Relaxed structures: In0.1875Al0.8125As0.0625Sb0.9375/In0.9375Al0.0625As on GaSb(110)

Each layer is strained to the substrate's lattice, and an alloy is one quasirandom cell.

Bulk In0.1875Al0.8125As0.0625Sb0.9375, strained in its (110) plane (13 Al, 1 As, 3 In and 15 Sb atoms), relaxed in r2SCAN+rVV10:
32
Lattice="8.6394 0 0 0 12.218 0 0 0 8.8515" pbc="T T T"
Al 4.298 6.183 1.007
In 0.026 0.012 1.105
Al 4.302 0.024 1.118
Sb 2.259 4.508 1.094
Sb 6.37 4.531 1.088
In 0.005 6.108 1.124
Sb 2.261 10.57 1.084
Sb 6.389 10.653 1.175
Sb 4.308 1.515 3.327
Al 2.203 3.099 3.342
Al 6.432 3.1 3.345
Sb 4.315 7.584 3.33
Al 2.198 9.174 3.345
Al 6.441 9.164 3.349
Sb 0.008 1.617 3.402
Sb 0.001 7.699 3.41
Al 0.027 0.008 5.531
Al 4.306 0.031 5.521
Sb 2.19 4.598 5.539
Al 0.007 6.095 5.523
Sb 6.464 10.75 5.462
Sb 6.44 4.621 5.552
Al 4.3 6.189 5.633
Sb 2.194 10.665 5.555
Sb 4.32 1.493 7.737
Sb -0.001 1.585 7.659
Al 2.186 3.064 7.717
Al 6.451 3.069 7.72
As 4.231 7.531 7.737
Sb 0.084 7.632 7.661
Al 2.296 9.077 7.718
In 6.362 9.102 7.715

A superlattice of the two layers (28 Al, 34 As, 36 In and 30 Sb atoms), relaxed in r2SCAN:
128
Lattice="8.6394 0 0 0 12.218 0 0 0 34.7442" pbc="T T T"
Sb 6.396 10.624 1.028
Al 4.343 0.079 1.052
In 8.61 0.094 1.101
Sb 2.246 4.668 1.139
Al 4.351 6.264 1.09
In 8.614 6.265 1.071
Sb 6.397 4.607 1.196
Sb 2.24 10.717 1.199
Sb 4.32 1.59 3.279
Al 2.205 3.188 3.343
Al 6.446 9.273 3.314
Sb 0.006 1.699 3.406
Al 6.439 3.177 3.427
Sb 4.324 7.69 3.384
Sb 0 7.797 3.409
Al 2.198 9.267 3.411
Sb 6.461 10.853 5.439
Al 0.03 0.099 5.539
Al 4.303 0.136 5.502
Al 0.015 6.179 5.518
Sb 2.196 4.674 5.555
Sb 6.441 4.717 5.606
Sb 2.198 10.764 5.605
Al 4.298 6.28 5.666
Sb 4.323 1.587 7.73
Sb 8.638 1.676 7.67
Al 2.186 3.154 7.741
Sb 0.088 7.719 7.656
In 6.368 9.202 7.703
Al 6.454 3.16 7.761
As 4.233 7.629 7.756
Al 2.296 9.169 7.754
Al 4.299 6.275 9.863
In 0.023 0.101 9.966
Al 4.304 0.113 9.958
Sb 2.259 4.6 9.969
Sb 6.369 4.625 9.973
In 0.004 6.204 9.981
Sb 2.262 10.665 9.964
Sb 6.388 10.738 10.035
Sb 4.308 1.6 12.168
Al 2.206 3.19 12.222
Al 6.427 3.192 12.226
Sb 4.314 7.676 12.172
Al 2.202 9.27 12.225
Al 6.436 9.26 12.224
Sb 0.006 1.716 12.257
Sb 0.002 7.802 12.266
Al 0.022 0.107 14.377
Al 4.303 0.127 14.368
Sb 2.183 4.681 14.43
Sb 6.445 4.712 14.432
Al 0.009 6.191 14.369
Sb 2.183 10.761 14.432
Sb 6.464 10.837 14.354
Al 4.297 6.285 14.464
Sb 4.322 1.639 16.544
Sb 8.637 1.625 16.548
As 4.226 7.678 16.515
Al 2.156 3.163 16.637
Al 6.482 3.172 16.619
Sb 0.091 7.665 16.552
Al 2.264 9.186 16.613
In 6.395 9.193 16.631
As 2.175 4.469 18.71
As 6.456 4.508 18.67
In 4.298 6.059 18.652
As 2.19 10.56 18.656
In 0.024 12.1 18.748
In 0.01 5.978 18.773
As 6.466 10.638 18.824
In 4.307 12.144 18.777
In 6.474 2.949 20.822
As 4.322 7.535 20.84
In 2.164 9.051 20.828
As 0.003 1.421 20.894
As 4.319 1.426 20.933
In 2.165 2.957 20.893
As 0 7.539 20.889
In 6.478 9.053 20.929
As 2.157 4.538 23.019
As 6.483 4.488 22.973
In 4.342 6.036 23.016
As 2.157 10.591 22.972
In 8.618 12.089 23.037
In 8.617 6.044 23.05
As 6.482 10.507 23.146
In 4.34 12.076 23.058
As 0.001 1.44 25.148
In 2.162 2.962 25.133
In 6.477 2.954 25.119
As 4.423 7.635 25.139
In 2.16 9.061 25.12
As 4.318 1.436 25.164
As 8.534 7.644 25.157
Al 6.476 9.065 25.162
As 6.476 10.516 27.18
As 2.159 4.522 27.257
As 6.477 4.492 27.26
In 4.335 6.04 27.263
In 8.621 6.035 27.258
As 2.159 10.598 27.261
In 4.337 12.091 27.285
In 8.618 12.089 27.264
As 4.326 1.416 29.435
As 8.629 1.407 29.416
In 6.48 2.948 29.397
In 2.156 2.954 29.395
As -0.001 7.54 29.414
As 4.318 7.546 29.432
In 2.157 9.058 29.396
In 6.48 9.057 29.391
As 2.163 4.521 31.533
As 6.471 4.494 31.534
As 2.162 10.602 31.53
In 4.332 6.031 31.597
In 8.622 6.027 31.573
As 6.469 10.519 31.604
In 4.335 12.088 31.582
In 8.618 12.087 31.573
As 0 1.501 33.641
As 8.539 7.703 33.621
Al 6.455 9.056 33.597
As 4.316 1.405 33.732
In 2.186 2.968 33.652
In 6.451 2.962 33.669
As 4.422 7.605 33.747
In 2.183 9.076 33.668
